Relaxed crystal structures

PrAlH6 (R-3m), relaxed in r2SCAN:
{"group": "R-3m", "cell": {"a": 6.466, "c": 6.23}, "sites": [["Pr", "3a", 0, 0, 0], ["Al", "3b", 0, 0, 0.5], ["H", "18h", 0.1186, 0.8814, 0.6748]]}

CsGaH2 (Pnma), relaxed in r2SCAN:
{"group": "Pnma", "cell": {"a": 11.157, "b": 4.679, "c": 6.896}, "sites": [["Cs", "4c", 0.1763, 0.25, 0.083], ["Ga", "4c", 0.0218, 0.25, 0.5712], ["H", "4c", 0.1657, 0.25, 0.6261], ["H", "4c", 0.9689, 0.25, 0.7936]]}

CsGaH2 (Pnma), relaxed in r2SCAN:
{"group": "Pnma", "cell": {"a": 7.853, "b": 4.546, "c": 9.993}, "sites": [["Cs", "4c", 0.3795, 0.75, 0.1747], ["Ga", "4c", 0.0606, 0.25, 0.0298], ["H", "4c", 0.2612, 0.25, 0.9764], ["H", "4c", 0.1022, 0.25, 0.1919]]}

KGaH2 (Pnma), relaxed in r2SCAN:
{"group": "Pnma", "cell": {"a": 7.184, "b": 4.436, "c": 8.939}, "sites": [["K", "4c", 0.3745, 0.75, 0.1719], ["Ga", "4c", 0.0649, 0.25, 0.038], ["H", "4c", 0.2867, 0.25, 0.9853], ["H", "4c", 0.1001, 0.25, 0.2194]]}

KGaH2 (P3121), relaxed in r2SCAN:
{"group": "P3_121", "cell": {"a": 6.493, "c": 5.974}, "sites": [["K", "3a", 0.408, 0, "1/3"], ["Ga", "3b", 0.1404, 0, "5/6"], ["H", "6c", 0.2003, 0.4029, 0.2586]]}

NaGaH2 (P3121), relaxed in r2SCAN:
{"group": "P3_121", "cell": {"a": 5.957, "c": 5.484}, "sites": [["Na", "3a", 0.4225, 0, "1/3"], ["Ga", "3b", 0.1664, 0, "5/6"], ["H", "6c", 0.2069, 0.4434, 0.2859]]}
